Relaxed structures from a DFT study of interstitial H in amorphous InGaZnO4 (cooled at 3 K/ps)

They can include metastable forms and reference structures, such as a clean host or a free molecule. Learned potentials proposed many of the starting structures, and made any amorphous part.

A periodic cell (Ga24HIn24O96Zn24, charge +1), relaxed in r2SCAN:
169
Lattice="12.8984 0 0 0 12.8984 0 0 0 12.8984" pbc="T T T"
O 9.61 11.903 0.128
O 1.47 2.93 0.236
O 11.358 1.361 0.316
Zn 3.495 6.23 0.27
Zn 6.026 8.065 0.313
Ga 7.771 12.081 0.299
O 4.666 2.231 0.384
O 7.743 4.172 0.387
Zn 8.094 6.149 0.4
O 12.623 7.103 0.359
O 11.564 4.049 0.573
O 5.703 12.161 0.559
Ga 10.898 7.677 0.835
O 7.764 0.945 0.99
O 4.859 9.465 1.043
O 9.744 6.37 1.213
Ga 0.921 12.228 1.251
Zn 5.947 4.641 1.371
O 7.571 10.554 1.432
In 12.75 2.411 1.504
O 2.674 7.75 1.529
Zn 10.578 12.888 1.527
In 3.101 3.069 1.642
O 6.562 6.674 1.59
O 12.108 11.605 1.575
O 4.025 5.004 1.661
In 5.777 1.082 1.813
O 1.06 5.181 1.794
In 8.471 2.683 1.898
O 2.432 11.363 1.856
Ga 5.818 10.641 2.07
Zn 10.843 5.002 2.165
O 10.733 8.907 2.218
In 0.681 7.251 2.288
O 0.908 0.821 2.374
Zn 2.659 9.531 2.424
Zn 8.999 9.827 2.373
O 6.522 3.113 2.624
O 3.978 1.531 2.881
O 10.097 1.276 3.023
Zn 3.484 6.383 3.006
O 11.752 6.52 3.122
O 5.259 12.081 3.098
Zn 3.317 12.576 3.064
O 12.2 3.51 3.208
O 9.521 3.917 3.185
O 0.671 9.213 3.17
In 11.805 10.432 3.254
O 2.076 3.28 3.512
In 6.77 7.541 3.484
Ga 0.817 4.603 3.608
O 6.081 9.518 3.658
O 9.802 11.207 3.69
O 8.741 8.378 3.798
O 7.141 0.928 3.861
O 1.763 6.297 3.984
Ga 10.513 7.598 3.961
Zn 8.89 0.058 4.148
Zn 0.715 0.368 4.229
Ga 10.963 2.53 4.176
O 4.787 6.957 4.234
O 3.19 9.557 4.263
Ga 6.355 2.599 4.496
O 7.122 5.817 4.557
In 3.369 2.284 4.836
O 4.89 3.789 4.763
Ga 6.047 12.514 4.775
O 2.557 0.155 4.907
O 12.79 11.493 4.857
In 8.791 4.786 5.024
Ga 4.836 9.643 5.027
O 11.104 9.053 5.108
In 1.334 9.775 5.119
O 12.316 1.468 5.216
Ga 5.388 5.504 5.191
In 9.034 9.963 5.343
O 10.172 6.375 5.384
O 7.596 11.6 5.403
O 5.274 1.245 5.6
O 0.287 4.829 5.601
O 10.427 3.485 5.697
O 4.858 11.398 5.713
O 7.516 3.232 5.803
Ga 1.414 6.353 5.803
O 9.537 0.61 6.016
O 0.631 8.007 6.133
In 11.431 12.567 6.163
Zn 0.508 2.825 6.317
Zn 11.392 5.111 6.355
Ga 3.291 12.11 6.36
O 2.404 2.86 6.566
O 8.059 8.673 6.646
O 5.179 8.822 6.618
Zn 9.142 2.348 6.665
O 2.927 6.082 6.712
Ga 11.927 8.722 6.776
O 2.187 10.692 6.788
O 5.428 5.598 7.021
Zn 9.102 7.148 6.965
O 10.085 11.005 7.005
In 8.214 12.261 7.303
O 8.574 5.382 7.368
Ga 5.247 1.314 7.51
Ga 6.655 9.099 7.738
O 3.773 0.241 7.79
In 6.805 4.213 7.769
In 3.356 4.274 7.793
In 4.289 7.322 7.779
O 10.754 7.852 7.841
O 12.525 2.682 8.049
O 6.889 0.784 8.1
O 5.063 3.044 8.093
O 12.678 9.826 8.085
O 12.094 12.631 8.098
O 8.617 2.941 8.376
O 11.431 5.194 8.373
Ga 1.655 9.903 8.396
O 7.097 10.732 8.438
O 2.574 8.319 8.719
O 1.535 4.878 8.798
O 6 7.912 8.981
In 11.05 11 8.981
Ga 12.542 1.175 9.101
Ga 12.823 4.134 9.117
In 9.3 4.751 9.303
Ga 11.388 6.885 9.263
O 9.057 12.54 9.346
Zn 2.873 0.059 9.479
O 4.008 5.829 9.471
O 2.2 11.093 9.678
In 8.131 1.496 9.78
In 1.968 6.654 9.819
O 1.27 1.039 9.907
O 7.194 4.949 9.873
Ga 8.04 11.067 9.966
O 0 7.345 10.141
O 9.442 9.919 10.231
O 9.908 6.51 10.264
O 11.299 1.376 10.442
H 3.579 10.606 10.484
In 5.913 6.582 10.577
O 3.338 2.781 10.765
O 4.348 0.218 10.857
O 12.468 4.111 10.909
O 11.92 11.242 10.906
O 6.559 2.181 11.006
O 9.043 3.276 10.964
Zn 3.749 4.576 11.04
Zn 9.115 8.094 11.043
O 4.263 10.347 11.17
Zn 1.033 11.215 11.197
O 7.114 11.657 11.409
Zn 1.729 1.866 11.546
Ga 4.776 1.905 11.472
Ga 7.141 3.883 11.51
Ga 5.255 11.8 11.71
Zn 11.953 0.127 11.788
In 10.904 2.949 11.792
O 2.196 5.746 11.759
Zn 12.759 8.405 11.764
O 5.508 4.869 11.933
O 7.464 7.472 11.898
O 4.495 7.476 12.03
Zn 10.439 10.543 12.038
O 1.348 9.535 12.142
O 10.738 8.656 12.175
O 0.993 12.788 12.397
In 3.281 9.097 12.579
In 0.422 5.029 12.684

A periodic cell (Ga24HIn24O96Zn24, charge +1), relaxed in HSE06:
169
Lattice="12.8984 0 0 0 12.8984 0 0 0 12.8984" pbc="T T T"
O 9.607 11.896 0.144
O 1.481 2.924 0.249
O 11.364 1.375 0.314
Zn 3.47 6.237 0.265
Zn 6.03 8.061 0.304
Ga 7.773 12.08 0.313
O 4.679 2.224 0.392
O 7.733 4.172 0.375
Zn 8.089 6.151 0.397
O 12.621 7.109 0.372
O 11.578 4.045 0.556
O 5.708 12.17 0.563
Ga 10.901 7.696 0.847
O 7.766 0.945 1.009
O 4.871 9.475 1.021
O 9.751 6.38 1.174
Ga 0.911 12.236 1.272
Zn 5.94 4.64 1.355
Zn 10.585 0.004 1.522
In 12.754 2.418 1.493
O 2.661 7.759 1.534
O 7.568 10.569 1.456
In 3.114 3.064 1.635
O 4.016 4.999 1.643
O 6.571 6.685 1.593
O 12.105 11.613 1.615
In 5.779 1.077 1.815
O 1.039 5.191 1.791
In 8.454 2.691 1.892
O 2.411 11.366 1.884
Zn 10.838 5.012 2.135
Ga 5.815 10.636 2.073
O 10.72 8.921 2.228
In 0.669 7.248 2.296
O 0.884 0.83 2.383
Zn 2.615 9.533 2.448
Zn 8.99 9.844 2.409
O 6.522 3.103 2.623
O 3.982 1.53 2.873
O 10.097 1.276 3.041
Zn 3.474 6.378 2.998
O 9.509 3.931 3.141
O 11.727 6.543 3.101
O 5.265 12.079 3.1
Zn 3.325 12.574 3.073
O 12.207 3.496 3.202
O 0.65 9.204 3.193
In 11.793 10.43 3.271
O 2.095 3.291 3.495
In 6.764 7.541 3.484
Ga 0.82 4.593 3.598
O 6.053 9.502 3.654
O 9.8 11.199 3.733
O 8.728 8.385 3.816
O 7.139 0.921 3.874
O 1.751 6.287 3.977
Ga 10.499 7.606 3.968
Zn 8.894 0.065 4.171
Zn 0.707 0.356 4.236
Ga 10.988 2.509 4.176
O 4.793 6.929 4.216
O 3.172 9.545 4.282
Ga 6.355 2.589 4.494
O 7.135 5.835 4.567
In 3.375 2.29 4.816
O 4.9 3.783 4.754
Ga 6.048 12.509 4.779
O 2.553 0.165 4.908
O 12.772 11.486 4.874
In 8.794 4.776 4.974
Ga 4.823 9.644 5.03
O 11.091 9.044 5.126
In 1.325 9.779 5.131
O 12.316 1.46 5.23
Ga 5.403 5.494 5.178
O 10.158 6.356 5.367
In 9.036 9.965 5.373
O 7.589 11.596 5.429
O 5.267 1.245 5.593
O 0.282 4.832 5.596
O 10.413 3.479 5.665
O 4.842 11.4 5.701
O 7.517 3.25 5.782
Ga 1.41 6.354 5.793
O 9.536 0.605 6.043
O 0.632 8.009 6.123
In 11.424 12.568 6.181
Zn 0.525 2.828 6.324
Zn 11.378 5.097 6.35
Ga 3.285 12.118 6.357
O 2.424 2.88 6.538
O 5.18 8.824 6.619
Zn 9.128 2.36 6.654
O 2.91 6.096 6.721
O 8.07 8.681 6.672
Ga 11.934 8.71 6.779
O 2.177 10.704 6.789
Zn 9.103 7.139 6.95
O 5.415 5.597 7.006
O 10.083 11.014 7.029
In 8.207 12.261 7.318
O 8.572 5.38 7.378
Ga 5.239 1.328 7.497
Ga 6.652 9.101 7.745
O 3.771 0.25 7.782
In 6.805 4.233 7.755
In 3.363 4.288 7.766
In 4.286 7.326 7.772
O 10.777 7.814 7.825
O 6.876 0.787 8.083
O 12.565 2.671 8.06
O 5.067 3.062 8.066
O 12.682 9.817 8.085
O 12.088 12.631 8.105
O 8.596 2.951 8.368
O 11.435 5.168 8.377
Ga 1.663 9.901 8.395
O 7.104 10.727 8.452
O 2.568 8.309 8.709
O 1.551 4.863 8.803
O 5.987 7.906 8.974
In 11.069 10.991 8.981
Ga 12.569 1.164 9.106
Ga 12.836 4.128 9.122
In 9.284 4.756 9.302
Ga 11.395 6.858 9.256
O 9.021 12.57 9.359
Zn 2.895 0.042 9.484
O 4.006 5.838 9.459
O 2.206 11.08 9.682
In 8.102 1.515 9.755
In 1.968 6.644 9.802
O 1.287 1.016 9.922
O 7.188 4.954 9.866
Ga 8.047 11.079 9.976
O 0.004 7.323 10.133
O 9.909 6.508 10.246
O 9.455 9.938 10.224
O 11.339 1.389 10.448
H 3.574 10.607 10.496
In 5.91 6.588 10.572
O 3.36 2.775 10.783
O 4.375 0.214 10.865
O 9.061 3.29 10.95
O 12.484 4.112 10.912
O 11.925 11.25 10.898
O 6.568 2.19 11.005
Zn 3.752 4.58 11.016
Zn 9.133 8.094 11.044
O 4.252 10.355 11.184
Zn 1.041 11.2 11.21
O 7.118 11.623 11.432
Zn 1.751 1.873 11.546
Ga 4.793 1.899 11.484
Ga 7.14 3.895 11.498
O 2.188 5.744 11.746
Ga 5.265 11.79 11.721
Zn 11.976 0.137 11.788
In 10.916 2.955 11.777
Zn 12.768 8.381 11.762
O 5.509 4.878 11.913
O 7.463 7.471 11.88
O 4.491 7.476 12.031
Zn 10.446 10.555 12.028
O 1.368 9.509 12.129
O 10.743 8.666 12.183
O 0.992 12.767 12.416
In 3.291 9.092 12.584
In 0.422 5.036 12.684

A periodic cell (Ga24HIn24O96Zn24, charge +1), relaxed in r2SCAN:
169
Lattice="12.8984 0 0 0 12.8984 0 0 0 12.8984" pbc="T T T"
O 9.764 12.01 0.116
Zn 3.396 6.548 0.194
O 11.398 1.366 0.29
O 1.461 2.943 0.308
O 7.63 4.316 0.35
Zn 7.952 6.383 0.344
O 12.683 7.111 0.318
Ga 7.897 12.216 0.316
O 4.686 2.246 0.399
O 11.552 4.049 0.624
O 5.844 12.254 0.583
Ga 10.926 7.642 0.796
O 9.706 6.351 0.929
O 7.87 1.058 1.03
Zn 5.809 4.817 1.168
O 4.838 9.549 1.222
Ga 0.981 12.231 1.323
O 6.393 6.835 1.425
O 7.657 10.665 1.397
O 12.133 11.534 1.438
O 3.915 5.09 1.542
Zn 10.694 0.103 1.644
In 12.728 2.443 1.561
O 2.61 7.705 1.589
In 3.139 3.105 1.65
O 10.711 9.247 1.739
In 5.808 1.112 1.84
In 8.355 2.906 1.798
O 0.918 5.184 1.891
Zn 10.734 5.058 2.088
Ga 5.933 10.679 2.099
Zn 3.127 9.512 2.168
O 2.274 11.285 2.213
In 0.662 7.258 2.325
Zn 8.974 9.804 2.365
O 0.708 0.782 2.462
O 6.447 3.125 2.631
O 3.957 1.491 2.876
O 11.52 6.743 2.86
Zn 3.435 6.41 2.971
O 9.449 4.01 3.098
O 5.309 12.089 3.127
Zn 3.368 12.526 3.127
O 10.265 1.189 3.203
O 0.487 9.127 3.238
In 11.762 10.412 3.241
O 12.188 3.495 3.316
In 6.717 7.528 3.347
O 2.107 3.27 3.519
Ga 0.83 4.557 3.68
O 8.79 8.328 3.702
O 6.223 9.536 3.726
O 9.791 11.171 3.706
O 7.171 0.92 3.899
O 1.726 6.272 4.05
Ga 10.447 7.512 4.099
Zn 8.927 0.068 4.199
O 4.779 6.908 4.2
O 3.267 9.455 4.166
Zn 0.737 0.286 4.3
Ga 11.126 2.389 4.33
Ga 6.364 2.57 4.494
O 7.157 5.853 4.517
In 3.383 2.243 4.832
O 4.899 3.747 4.768
Ga 6.07 12.502 4.812
O 12.768 11.44 4.878
O 2.57 0.137 4.977
In 8.778 4.719 4.984
Ga 4.871 9.617 5.005
In 1.418 9.764 4.981
Ga 5.436 5.462 5.113
O 11.043 8.999 5.115
In 8.996 9.937 5.333
O 12.415 1.401 5.391
O 10.182 6.256 5.415
O 7.61 11.596 5.44
O 5.277 1.209 5.637
O 10.398 3.413 5.701
O 0.283 4.811 5.681
O 4.852 11.368 5.711
O 7.51 3.213 5.814
Ga 1.361 6.38 5.851
O 9.582 0.57 6.093
O 0.662 8.078 6.168
In 11.454 12.47 6.264
Zn 0.581 2.765 6.449
Zn 11.376 4.995 6.417
Ga 3.303 12.066 6.402
O 2.464 2.852 6.575
O 8.04 8.637 6.641
O 5.165 8.822 6.625
Zn 9.118 2.304 6.714
Ga 11.92 8.743 6.77
O 2.177 10.636 6.791
O 2.766 6.164 6.938
O 5.357 5.512 6.957
Zn 9.07 7.107 6.995
O 10.105 10.91 7.011
In 8.253 12.211 7.341
O 8.549 5.343 7.388
Ga 5.261 1.263 7.544
In 4.339 7.264 7.733
Ga 6.652 9.111 7.75
In 6.791 4.176 7.772
In 3.396 4.25 7.803
O 10.789 7.741 7.765
O 3.78 0.178 7.855
O 6.903 0.73 8.127
O 5.08 2.99 8.131
O 12.588 2.548 8.161
O 12.638 9.766 8.172
O 12.079 12.496 8.223
O 8.583 2.898 8.424
O 11.406 5.071 8.413
Ga 1.583 9.891 8.383
O 7.055 10.742 8.467
O 1.541 4.692 8.851
O 5.96 7.887 8.948
O 2.68 8.399 8.98
In 10.974 10.883 9.108
Ga 12.488 1.056 9.219
Ga 12.802 4.04 9.19
Ga 11.372 6.806 9.221
In 9.27 4.712 9.342
O 9.119 12.492 9.344
O 4.004 5.729 9.438
Zn 2.958 12.858 9.568
In 8.107 1.422 9.829
In 1.977 6.494 9.767
O 2.204 10.924 9.824
O 7.165 4.942 9.867
O 0.042 7.273 9.993
O 9.359 9.798 10.017
Ga 8.041 11.043 10.001
O 1.19 0.706 10.077
O 9.894 6.5 10.241
O 11.127 1.401 10.417
In 5.888 6.561 10.561
O 3.273 2.658 10.82
In 3.416 9.329 10.827
O 4.38 0.113 10.926
O 6.517 2.182 11.002
O 9 3.264 11.025
O 12.442 4.099 10.969
Zn 9.148 8.14 11.029
Zn 3.682 4.482 11.108
O 11.884 11.257 11.064
Zn 0.864 11.752 11.072
O 5.236 10.089 11.274
O 7.331 12.026 11.372
Ga 4.761 1.837 11.506
Ga 7.097 3.885 11.492
Zn 12.735 8.295 11.614
Zn 10.998 0.008 11.72
Zn 1.785 1.668 11.739
O 2.184 5.689 11.748
O 4.341 7.59 11.732
Ga 5.456 11.796 11.743
In 10.883 2.978 11.842
O 7.378 7.632 11.791
O 5.442 4.875 11.899
O 1.596 9.166 11.978
O 10.835 8.659 12.067
O 1.483 12.762 12.574
In 0.446 5.005 12.74
Zn 5.803 8.513 12.813
H 1.834 8.782 12.843
Zn 11.009 10.448 12.883

A periodic cell (Ga24HIn24O96Zn24, charge +1), relaxed in HSE06:
169
Lattice="12.8984 0 0 0 12.8984 0 0 0 12.8984" pbc="T T T"
O 9.762 12.029 0.128
Zn 3.325 6.588 0.171
O 11.401 1.387 0.292
O 1.47 2.948 0.327
O 7.577 4.349 0.331
Zn 7.956 6.428 0.322
O 12.677 7.115 0.327
Ga 7.896 12.223 0.336
O 4.7 2.25 0.406
O 11.566 4.049 0.61
O 5.84 12.261 0.596
Ga 10.927 7.664 0.806
O 9.71 6.369 0.882
Zn 5.75 4.948 1.028
O 7.864 1.064 1.052
O 4.83 9.572 1.222
Ga 0.98 12.237 1.342
O 6.404 6.887 1.411
O 7.657 10.685 1.425
O 3.885 5.106 1.505
O 12.137 11.534 1.458
Zn 10.711 0.121 1.644
In 12.733 2.447 1.556
In 3.159 3.107 1.643
O 2.579 7.719 1.595
O 10.693 9.265 1.744
In 8.277 2.946 1.758
In 5.796 1.103 1.851
O 0.887 5.203 1.895
Zn 10.717 5.073 2.04
Ga 5.932 10.684 2.107
Zn 3.129 9.519 2.177
O 2.264 11.29 2.237
In 0.639 7.265 2.334
Zn 8.964 9.816 2.407
O 0.698 0.789 2.47
O 6.439 3.042 2.68
O 11.486 6.765 2.84
O 3.941 1.484 2.864
O 9.432 4.007 3.024
Zn 3.412 6.406 2.961
O 5.324 12.094 3.141
Zn 3.378 12.519 3.148
In 11.753 10.415 3.246
O 10.341 1.126 3.26
O 12.218 3.463 3.323
O 0.458 9.12 3.261
In 6.708 7.523 3.351
O 2.154 3.316 3.508
Ga 0.835 4.554 3.675
O 8.773 8.327 3.72
O 6.194 9.518 3.719
O 9.794 11.143 3.755
O 7.21 0.872 3.971
O 1.708 6.277 4.045
Ga 10.427 7.51 4.103
Zn 8.964 0.057 4.231
O 4.788 6.864 4.169
O 3.254 9.439 4.181
Zn 0.731 0.269 4.306
Ga 11.18 2.35 4.348
Ga 6.381 2.52 4.525
O 7.172 5.844 4.498
In 3.395 2.25 4.812
O 4.926 3.718 4.795
Ga 6.091 12.474 4.832
In 8.788 4.686 4.909
O 12.754 11.429 4.891
O 2.57 0.151 4.982
Ga 4.86 9.619 5.007
In 1.41 9.76 4.981
Ga 5.456 5.434 5.091
O 11.032 8.976 5.137
O 12.441 1.383 5.432
O 10.16 6.223 5.386
In 9.013 9.927 5.378
O 7.6 11.542 5.499
O 5.275 1.193 5.636
O 10.397 3.4 5.664
O 0.282 4.817 5.679
O 4.834 11.364 5.704
O 7.53 3.226 5.807
Ga 1.361 6.378 5.844
O 9.591 0.553 6.138
O 0.672 8.079 6.166
In 11.458 12.46 6.288
Zn 11.362 4.98 6.409
Ga 3.298 12.076 6.4
Zn 0.612 2.755 6.473
O 2.493 2.867 6.554
O 5.173 8.818 6.619
Zn 9.126 2.312 6.71
O 8.055 8.63 6.67
Ga 11.932 8.727 6.774
O 2.166 10.647 6.783
O 5.366 5.519 6.936
O 2.769 6.171 6.928
Zn 9.076 7.084 6.978
O 10.116 10.912 7.042
O 8.556 5.335 7.41
In 8.253 12.206 7.364
Ga 5.253 1.274 7.534
In 4.347 7.259 7.709
O 10.819 7.689 7.738
In 6.801 4.191 7.751
In 3.41 4.264 7.776
Ga 6.653 9.113 7.752
O 3.779 0.184 7.851
O 6.889 0.728 8.116
O 5.093 3.007 8.107
O 12.632 2.535 8.185
O 12.64 9.757 8.172
O 12.076 12.494 8.241
O 8.578 2.903 8.425
O 11.411 5.04 8.417
Ga 1.584 9.895 8.373
O 7.071 10.728 8.491
O 1.553 4.689 8.838
O 5.939 7.888 8.936
O 2.671 8.399 8.973
In 10.996 10.879 9.117
Ga 12.506 1.047 9.236
Ga 12.818 4.035 9.197
Ga 11.38 6.775 9.207
In 9.259 4.717 9.344
O 3.995 5.737 9.415
O 9.086 12.525 9.365
Zn 2.977 12.85 9.575
In 1.973 6.492 9.735
In 8.073 1.441 9.798
O 2.207 10.918 9.815
O 7.158 4.952 9.856
O 0.042 7.254 9.981
O 9.383 9.823 10.022
Ga 8.055 11.052 10.015
O 1.204 0.692 10.09
O 9.9 6.501 10.221
O 11.152 1.413 10.428
In 5.88 6.575 10.543
O 3.284 2.651 10.844
In 3.399 9.321 10.809
O 4.398 0.116 10.94
O 6.527 2.191 11.003
O 9.014 3.297 11.029
O 12.459 4.101 10.973
Zn 9.167 8.146 11.012
Zn 3.657 4.489 11.075
O 11.885 11.275 11.065
Zn 0.874 11.749 11.083
O 5.188 10.094 11.289
O 7.325 11.973 11.41
Ga 4.773 1.837 11.52
Ga 7.098 3.9 11.465
Zn 12.73 8.267 11.607
Zn 10.998 0.02 11.727
O 2.159 5.697 11.723
O 4.327 7.591 11.716
Zn 1.798 1.656 11.76
In 10.897 2.986 11.83
O 7.37 7.643 11.757
Ga 5.452 11.788 11.764
O 5.428 4.888 11.852
O 1.587 9.168 11.96
O 10.843 8.672 12.075
O 1.484 12.754 12.593
In 0.445 5.008 12.747
Zn 5.777 8.537 12.789
H 1.815 8.818 12.835
Zn 10.998 10.462 12.892

A periodic cell (Ga24HIn24O96Zn24, charge +1), relaxed in r2SCAN:
169
Lattice="12.8984 0 0 0 12.8984 0 0 0 12.8984" pbc="T T T"
Zn 3.372 6.602 0.212
O 9.698 11.939 0.155
O 1.457 2.901 0.266
Ga 7.868 12.185 0.333
O 11.354 1.373 0.381
O 4.787 2.383 0.447
O 7.676 4.263 0.391
Zn 7.933 6.297 0.427
O 12.652 7.095 0.375
O 11.55 4.048 0.621
O 5.821 12.208 0.594
Ga 10.911 7.656 0.822
O 7.834 1.026 1.033
Zn 5.755 4.35 1.134
O 9.677 6.388 1.1
O 4.975 9.351 1.255
Ga 0.945 12.208 1.308
H 5.816 7.376 1.407
O 7.652 10.607 1.422
O 3.977 5.062 1.537
Zn 10.625 0 1.621
In 12.744 2.423 1.566
O 12.124 11.59 1.606
In 3.07 3.119 1.676
O 6.512 6.783 1.737
O 2.693 7.643 1.69
In 5.811 1.073 1.871
In 8.46 2.789 1.889
O 1.02 5.14 1.853
O 2.427 11.329 1.913
Zn 10.786 5.04 2.14
Zn 3.108 9.5 2.051
O 10.731 8.899 2.188
Ga 5.942 10.596 2.158
In 0.709 7.247 2.333
O 0.888 0.813 2.417
Zn 9.032 9.804 2.363
O 6.512 3.083 2.649
O 3.955 1.491 2.857
Zn 3.502 6.345 3.003
O 10.153 1.267 3.118
O 11.719 6.512 3.088
O 5.302 12.048 3.133
Zn 3.351 12.508 3.086
O 9.482 3.997 3.162
O 0.571 9.147 3.212
O 12.197 3.487 3.287
In 11.802 10.405 3.278
O 2.086 3.27 3.555
Ga 0.808 4.582 3.667
In 6.79 7.58 3.685
O 9.805 11.189 3.714
O 8.774 8.356 3.81
O 6.212 9.565 3.821
O 7.157 0.897 3.898
Ga 10.528 7.575 3.987
O 1.772 6.241 4.059
O 3.283 9.602 4.097
Zn 8.92 0.056 4.183
Zn 0.74 0.318 4.256
Ga 11.056 2.441 4.279
O 4.771 6.912 4.298
Ga 6.376 2.557 4.519
O 7.135 5.811 4.651
In 3.376 2.229 4.838
O 4.896 3.727 4.753
Ga 6.068 12.485 4.817
O 2.583 0.123 4.943
O 12.814 11.465 4.881
In 8.808 4.744 5.033
In 1.441 9.742 4.984
O 11.088 9.027 5.129
Ga 4.822 9.66 5.052
Ga 5.393 5.428 5.174
O 12.384 1.429 5.303
O 10.177 6.339 5.402
In 9.031 9.942 5.356
O 7.621 11.594 5.445
O 5.286 1.211 5.64
O 10.424 3.445 5.72
O 0.281 4.81 5.679
O 7.527 3.199 5.829
Ga 1.382 6.358 5.85
O 4.876 11.39 5.776
O 9.585 0.588 6.059
O 0.685 8.058 6.173
In 11.471 12.514 6.205
Zn 0.55 2.804 6.405
Zn 11.381 5.078 6.387
Ga 3.298 12.087 6.402
O 2.446 2.843 6.581
O 8.022 8.63 6.633
Zn 9.158 2.318 6.72
O 5.142 8.816 6.65
Ga 11.946 8.736 6.774
O 2.221 10.615 6.762
O 5.333 5.488 7.015
O 2.756 6.139 6.978
Zn 9.104 7.123 6.971
O 10.113 10.952 7.025
In 8.252 12.242 7.323
O 8.559 5.354 7.388
Ga 5.26 1.262 7.548
In 3.379 4.218 7.85
In 6.804 4.169 7.782
In 4.323 7.257 7.773
O 10.778 7.814 7.816
Ga 6.647 9.098 7.754
O 3.778 0.192 7.853
O 12.497 2.609 8.094
O 5.088 2.984 8.146
O 12.661 9.802 8.139
O 12.143 12.569 8.139
O 6.888 0.713 8.16
O 8.593 2.892 8.426
O 11.403 5.142 8.408
Ga 1.605 9.911 8.358
O 7.13 10.708 8.473
O 1.531 4.673 8.886
O 5.977 7.883 8.975
O 2.658 8.389 8.971
In 11.016 11.004 9.031
Ga 12.564 1.108 9.159
Ga 12.766 4.056 9.173
In 9.301 4.717 9.318
Ga 11.366 6.86 9.263
O 9.138 12.518 9.307
O 3.992 5.752 9.473
Zn 2.926 12.883 9.564
O 2.267 10.981 9.736
In 8.111 1.424 9.842
In 1.932 6.499 9.756
O 1.302 0.944 9.947
O 7.201 4.952 9.88
Ga 8.05 11.108 10.002
O 0.015 7.281 10.089
O 9.863 6.52 10.245
O 9.407 9.929 10.308
O 11.332 1.359 10.503
In 5.887 6.54 10.575
O 3.32 2.769 10.857
In 3.306 9.297 10.873
O 11.907 11.241 10.942
O 4.298 0.206 11.011
O 6.54 2.199 11.019
O 9.036 3.254 11.003
O 12.414 4.125 10.959
Zn 9.104 8.09 11.072
Zn 3.694 4.578 11.165
O 5.135 10.184 11.218
Zn 0.984 11.196 11.259
O 7.289 12.07 11.359
Ga 4.779 1.928 11.539
Ga 7.169 3.889 11.501
Zn 1.725 1.787 11.6
O 4.368 7.622 11.741
Zn 12.848 8.339 11.745
Ga 5.417 11.882 11.729
In 10.895 2.934 11.846
O 2.168 5.749 11.768
Zn 11.893 0.096 11.882
O 5.502 4.877 11.921
O 7.353 7.623 11.893
O 1.506 9.425 11.906
O 10.794 8.627 12.143
Zn 10.462 10.504 12.112
O 0.976 12.76 12.442
Zn 5.835 8.828 12.5
In 0.425 5.013 12.733
